Relaxed structures from a DFT study of Ba on Hf's site next to N on O's site in HfO2 (P21/c); at a 3-fold site of O

They can include metastable forms, forms that only their symmetry keeps from distorting, and reference structures, such as a clean host or a free molecule. Many lattices were held, and may come from another functional. Learned potentials proposed many of the starting structures, and made any amorphous part.

A supercell with the defect (1 Ba, 31 Hf, 1 N and 63 O atoms, charge -1), relaxed in r2SCAN:
96
Lattice="1.7293 0 -10.4475 9.3624 0 5.2101 -5.1136 -10.3633 0.0068" pbc="T T T"
O -1.315 -8.636 -9.632
Hf 0.402 -2.415 -9.361
Hf -2.448 -10.168 -8.91
O -0.824 -6.041 -8.673
O 4.383 -0.883 -8.658
O 1.076 -9.034 -8.038
O 1.038 -3.859 -7.962
O 1.473 -6.464 -7.859
O 1.562 -1.4 -7.718
O -1.574 -9.44 -7.021
O 3.336 -4.342 -7.024
Hf -0.055 -5.354 -6.779
Hf 5.093 -5.42 -6.761
Hf 5.106 -0.282 -6.789
Hf 2.181 -7.916 -6.584
O 3.87 -6.947 -6.361
Hf -2.863 -7.964 -6.278
Hf 2.184 -2.828 -6.333
Hf 7.296 -2.843 -6.29
O 3.918 -1.751 -6.065
O -1.166 -6.873 -6.012
O 0.519 -8.984 -5.473
O 5.847 -9.27 -5.373
O 0.57 -3.85 -5.364
O 5.67 -3.911 -5.326
O 6.264 -6.39 -5.221
O 1.13 -6.301 -5.209
O 1.119 -1.219 -5.107
O 6.191 -1.234 -5.093
N 1.787 -8.758 -4.698
O -2.127 -8.616 -4.385
O 7.983 -3.428 -4.377
O 2.829 -3.323 -4.382
Hf -0.341 -7.543 -4.144
Hf -0.453 -2.364 -4.149
Hf 4.602 -2.397 -4.138
Ba 4.165 -7.889 -3.995
Hf -3.341 -10.096 -3.672
Hf 6.765 -5.045 -3.709
Hf 1.727 -4.907 -3.7
O 3.497 -5.691 -3.45
O 8.709 -0.754 -3.475
Hf 6.847 -0.043 -3.466
O -1.587 -6.035 -3.438
O 3.489 -0.829 -3.428
O 0.138 -3.817 -2.711
O 5.279 -3.818 -2.7
O 0.15 -9.089 -2.647
O 5.519 -9.216 -2.507
O 0.722 -6.527 -2.538
O 0.685 -1.327 -2.506
O 5.837 -6.459 -2.394
O 5.711 -1.397 -2.443
O 2.612 -9.433 -1.854
O -2.655 -9.502 -1.772
O 7.592 -4.307 -1.803
O 2.408 -4.333 -1.703
Hf -0.887 -5.411 -1.545
Hf 4.197 -5.371 -1.54
Hf 4.153 -0.197 -1.496
Hf 9.446 -0.217 -1.474
Hf 1.308 -7.993 -1.095
Hf 1.293 -2.791 -1.068
Hf 6.434 -2.848 -1.059
O 3.083 -6.963 -0.897
O -2.059 -6.935 -0.851
O 8.138 -1.7 -0.855
O 3.035 -1.752 -0.807
O -0.244 -9.115 -0.113
O 4.884 -9.085 -0.058
O -0.272 -3.951 -0.099
O 4.861 -3.936 -0.089
O 0.268 -6.443 0.048
O 5.366 -6.442 0.131
O 0.238 -1.325 0.14
O 5.344 -1.26 0.116
O 2.053 -8.626 0.796
O 7.172 -3.447 0.826
O 2.033 -3.401 0.851
Hf -1.364 -7.536 1.027
Hf 3.799 -7.546 1.067
Hf 3.806 -2.413 1.084
Hf 0.901 -10.168 1.498
Hf 0.905 -4.959 1.489
Hf 6.014 -5 1.528
O 2.662 -5.964 1.675
O 7.746 -0.852 1.757
O 4.408 -9.011 2.501
O 4.441 -3.862 2.513
O 4.926 -6.526 2.677
O 4.959 -1.369 2.717
O 1.627 -9.538 3.424
O 6.733 -4.355 3.443
Hf 8.479 -0.248 3.678
Hf 5.492 -7.971 4.16
O 7.298 -1.767 4.393

A supercell with the defect (1 Ba, 31 Hf, 1 N and 63 O atoms, charge -1), relaxed in HSE06:
96
Lattice="1.7293 0 -10.4475 9.3624 0 5.2101 -5.1136 -10.3633 0.0068" pbc="T T T"
O -1.301 -8.655 -9.652
Hf 0.399 -2.418 -9.361
Hf -2.441 -10.168 -8.91
O -0.833 -6.061 -8.655
O 4.369 -0.904 -8.634
O 1.091 -9.035 -8.045
O 1.046 -3.866 -7.969
O 1.466 -6.465 -7.851
O 1.55 -1.403 -7.709
O -1.563 -9.423 -7.045
O 3.349 -4.321 -7.044
Hf -0.06 -5.356 -6.777
Hf 5.09 -5.422 -6.762
Hf 5.098 -0.281 -6.787
Hf 2.189 -7.915 -6.583
Hf -2.858 -7.967 -6.28
O 3.848 -6.915 -6.325
Hf 2.188 -2.831 -6.335
Hf 7.302 -2.846 -6.291
O -1.18 -6.858 -5.994
O 3.904 -1.729 -6.045
O 0.536 -8.972 -5.48
O 5.857 -9.272 -5.38
O 0.579 -3.844 -5.373
O 5.679 -3.907 -5.335
O 6.264 -6.389 -5.223
O 1.11 -6.298 -5.196
O 1.106 -1.219 -5.099
O 6.176 -1.231 -5.083
N 1.788 -8.771 -4.714
O -2.114 -8.638 -4.406
O 7.994 -3.448 -4.398
O 2.845 -3.348 -4.404
Hf -0.458 -2.365 -4.151
Hf -0.344 -7.541 -4.145
Hf 4.6 -2.397 -4.14
Ba 4.177 -7.892 -3.999
Hf -3.336 -10.096 -3.673
Hf 6.771 -5.048 -3.71
Hf 1.731 -4.904 -3.697
O 8.691 -0.784 -3.45
Hf 6.846 -0.04 -3.461
O -1.598 -6.054 -3.42
O 3.476 -5.72 -3.424
O 3.477 -0.85 -3.408
O 0.158 -9.092 -2.65
O 0.146 -3.82 -2.717
O 5.287 -3.822 -2.711
O 5.524 -9.226 -2.512
O 0.71 -6.528 -2.532
O 0.675 -1.327 -2.498
O 5.831 -6.457 -2.389
O 5.708 -1.394 -2.437
O 2.626 -9.413 -1.876
O -2.641 -9.484 -1.792
O 7.602 -4.291 -1.821
O 2.424 -4.302 -1.724
Hf -0.891 -5.413 -1.546
Hf 4.194 -5.371 -1.543
Hf 4.15 -0.197 -1.496
Hf 9.444 -0.219 -1.474
Hf 1.314 -7.993 -1.095
Hf 6.439 -2.851 -1.06
Hf 1.296 -2.79 -1.065
O 3.072 -6.943 -0.876
O -2.066 -6.92 -0.833
O 3.02 -1.726 -0.781
O 8.125 -1.684 -0.834
O -0.233 -9.115 -0.12
O 4.896 -9.083 -0.064
O -0.261 -3.951 -0.105
O 4.87 -3.932 -0.097
O 0.26 -6.448 0.054
O 5.359 -6.445 0.137
O 0.229 -1.329 0.149
O 5.334 -1.262 0.125
O 2.069 -8.65 0.773
O 7.182 -3.466 0.807
O 2.046 -3.423 0.833
Hf -1.365 -7.538 1.028
Hf 3.799 -7.548 1.064
Hf 3.803 -2.412 1.085
Hf 0.906 -10.168 1.498
Hf 0.909 -4.96 1.49
Hf 6.017 -5.002 1.527
O 2.647 -5.99 1.698
O 7.732 -0.874 1.778
O 4.42 -9.013 2.494
O 4.453 -3.864 2.504
O 4.917 -6.526 2.681
O 4.946 -1.365 2.728
O 1.646 -9.514 3.405
O 6.743 -4.34 3.427
Hf 8.478 -0.251 3.678
Hf 5.498 -7.972 4.159
O 7.287 -1.75 4.411

A supercell with the defect (1 Ba, 31 Hf, 1 N and 63 O atoms, charge -1), relaxed in PBEsol:
96
Lattice="1.7293 0 -10.4475 9.3624 0 5.2101 -5.1136 -10.3633 0.0068" pbc="T T T"
O -1.312 -8.639 -9.637
Hf 0.404 -2.412 -9.361
Hf -2.45 -10.164 -8.91
O -0.827 -6.042 -8.671
O 4.378 -0.888 -8.655
O 1.071 -9.034 -8.043
O 1.039 -3.858 -7.961
O 1.472 -6.462 -7.86
O 1.563 -1.399 -7.719
O -1.571 -9.436 -7.024
O 3.339 -4.341 -7.028
Hf -0.053 -5.359 -6.779
Hf 5.095 -5.426 -6.76
Hf 5.106 -0.287 -6.791
Hf 2.177 -7.919 -6.587
Hf -2.865 -7.966 -6.278
O 3.863 -6.943 -6.348
Hf 2.182 -2.834 -6.333
Hf 7.294 -2.848 -6.29
O 3.916 -1.751 -6.063
O -1.169 -6.871 -6.01
O 0.524 -8.978 -5.479
O 5.841 -9.267 -5.368
O 0.572 -3.851 -5.363
O 5.672 -3.911 -5.325
O 6.26 -6.394 -5.219
O 1.129 -6.302 -5.21
O 1.122 -1.22 -5.106
O 6.192 -1.229 -5.095
N 1.777 -8.757 -4.697
O -2.123 -8.617 -4.386
O 7.986 -3.431 -4.38
O 2.835 -3.327 -4.386
Hf -0.335 -7.539 -4.144
Hf -0.449 -2.358 -4.148
Hf 4.606 -2.39 -4.138
Ba 4.165 -7.886 -3.998
Hf -3.342 -10.09 -3.673
Hf 6.761 -5.042 -3.71
Hf 1.728 -4.904 -3.7
O 8.71 -0.756 -3.469
Hf 6.85 -0.04 -3.458
O -1.587 -6.037 -3.437
O 3.497 -5.699 -3.446
O 3.486 -0.829 -3.426
O 0.139 -3.815 -2.709
O 5.279 -3.817 -2.7
O 0.151 -9.089 -2.645
O 5.517 -9.211 -2.511
O 0.723 -6.526 -2.537
O 0.684 -1.327 -2.508
O 5.835 -6.461 -2.396
O 5.707 -1.399 -2.445
O 2.623 -9.423 -1.859
O -2.654 -9.5 -1.774
O 7.594 -4.307 -1.807
O 2.412 -4.331 -1.708
Hf -0.885 -5.416 -1.546
Hf 4.2 -5.376 -1.538
Hf 4.154 -0.201 -1.495
Hf 9.45 -0.22 -1.473
Hf 1.306 -7.995 -1.096
Hf 6.435 -2.852 -1.06
Hf 1.29 -2.795 -1.07
O 3.078 -6.958 -0.889
O -2.063 -6.933 -0.851
O 8.136 -1.697 -0.852
O 3.032 -1.752 -0.804
O -0.243 -9.115 -0.113
O 4.887 -9.084 -0.057
O -0.272 -3.95 -0.098
O 4.864 -3.937 -0.087
O 0.267 -6.442 0.047
O 5.366 -6.442 0.129
O 0.237 -1.322 0.137
O 5.343 -1.258 0.112
O 2.057 -8.629 0.791
O 2.038 -3.405 0.846
O 7.177 -3.448 0.824
Hf -1.364 -7.531 1.026
Hf 3.801 -7.542 1.067
Hf 3.81 -2.409 1.084
Hf 0.898 -10.163 1.496
Hf 0.904 -4.954 1.489
Hf 6.014 -4.996 1.528
O 2.657 -5.97 1.683
O 7.742 -0.853 1.761
O 4.407 -9.01 2.504
O 4.442 -3.863 2.513
O 4.926 -6.526 2.676
O 4.958 -1.371 2.714
O 1.626 -9.535 3.422
O 6.737 -4.353 3.44
Hf 8.48 -0.252 3.679
Hf 5.488 -7.975 4.16
O 7.294 -1.765 4.397

A supercell with the defect (1 Ba, 31 Hf, 1 N and 63 O atoms, charge -1), relaxed in RPBE:
96
Lattice="1.7293 0 -10.4475 9.3624 0 5.2101 -5.1136 -10.3633 0.0068" pbc="T T T"
O -1.345 -8.595 -9.593
Hf 0.401 -2.408 -9.365
Hf -2.46 -10.163 -8.911
O -0.802 -5.996 -8.714
O 4.411 -0.837 -8.704
O 1.051 -9.029 -8.027
O 1.026 -3.847 -7.954
O 1.487 -6.464 -7.872
O 1.578 -1.393 -7.73
O -1.603 -9.482 -6.977
O 3.308 -4.387 -6.984
Hf -0.048 -5.353 -6.783
Hf 5.093 -5.421 -6.758
Hf 5.112 -0.284 -6.798
Hf 2.183 -7.917 -6.583
O 3.915 -7.008 -6.41
Hf -2.868 -7.959 -6.275
Hf 2.18 -2.827 -6.331
Hf 7.291 -2.841 -6.287
O 3.945 -1.794 -6.104
O -1.136 -6.909 -6.05
O 0.516 -9.006 -5.451
O 5.815 -9.256 -5.356
O 0.558 -3.859 -5.354
O 5.658 -3.919 -5.313
O 6.259 -6.394 -5.214
O 1.164 -6.3 -5.228
O 1.139 -1.216 -5.117
O 6.21 -1.234 -5.11
N 1.783 -8.732 -4.674
O -2.148 -8.576 -4.345
O 7.957 -3.38 -4.334
O 2.801 -3.28 -4.344
Hf -0.333 -7.544 -4.144
Hf -0.448 -2.36 -4.149
Hf 4.605 -2.396 -4.138
Ba 4.146 -7.88 -3.993
Hf -3.344 -10.093 -3.67
Hf 6.757 -5.045 -3.705
Hf 1.729 -4.911 -3.702
O -1.562 -5.997 -3.474
O 3.529 -5.66 -3.491
O 3.514 -0.788 -3.468
O 8.747 -0.691 -3.529
Hf 6.86 -0.045 -3.476
O 0.127 -3.811 -2.703
O 5.266 -3.81 -2.686
O 0.138 -9.082 -2.642
O 5.503 -9.189 -2.511
O 0.74 -6.53 -2.548
O 5.72 -1.401 -2.455
O 0.698 -1.33 -2.518
O 5.841 -6.47 -2.409
O 2.59 -9.468 -1.816
O 7.568 -4.347 -1.763
O -2.685 -9.542 -1.731
O 2.381 -4.385 -1.668
Hf -0.885 -5.41 -1.548
Hf 4.198 -5.375 -1.539
Hf 4.155 -0.198 -1.499
Hf 9.45 -0.212 -1.476
Hf 1.302 -7.993 -1.095
Hf 1.291 -2.792 -1.074
Hf 6.432 -2.846 -1.058
O -2.042 -6.971 -0.889
O 3.103 -6.999 -0.931
O 3.066 -1.803 -0.854
O 8.162 -1.732 -0.9
O -0.26 -9.118 -0.103
O -0.289 -3.95 -0.091
O 4.85 -3.944 -0.079
O 4.869 -9.088 -0.048
O 0.279 -6.433 0.037
O 5.377 -6.438 0.121
O 0.251 -1.311 0.123
O 5.357 -1.254 0.101
O 2.023 -8.581 0.836
O 2.005 -3.356 0.889
O 7.149 -3.405 0.864
Hf -1.364 -7.533 1.023
Hf 3.795 -7.543 1.071
Hf 3.808 -2.414 1.081
Hf 0.895 -10.167 1.5
Hf 0.904 -4.955 1.486
Hf 6.013 -4.998 1.53
O 2.689 -5.917 1.636
O 7.773 -0.805 1.715
O 4.39 -9.005 2.513
O 4.425 -3.858 2.526
O 4.94 -6.527 2.673
O 4.976 -1.378 2.7
O 1.59 -9.585 3.462
O 6.711 -4.389 3.48
Hf 8.479 -0.241 3.68
Hf 5.48 -7.969 4.166
O 7.32 -1.804 4.354
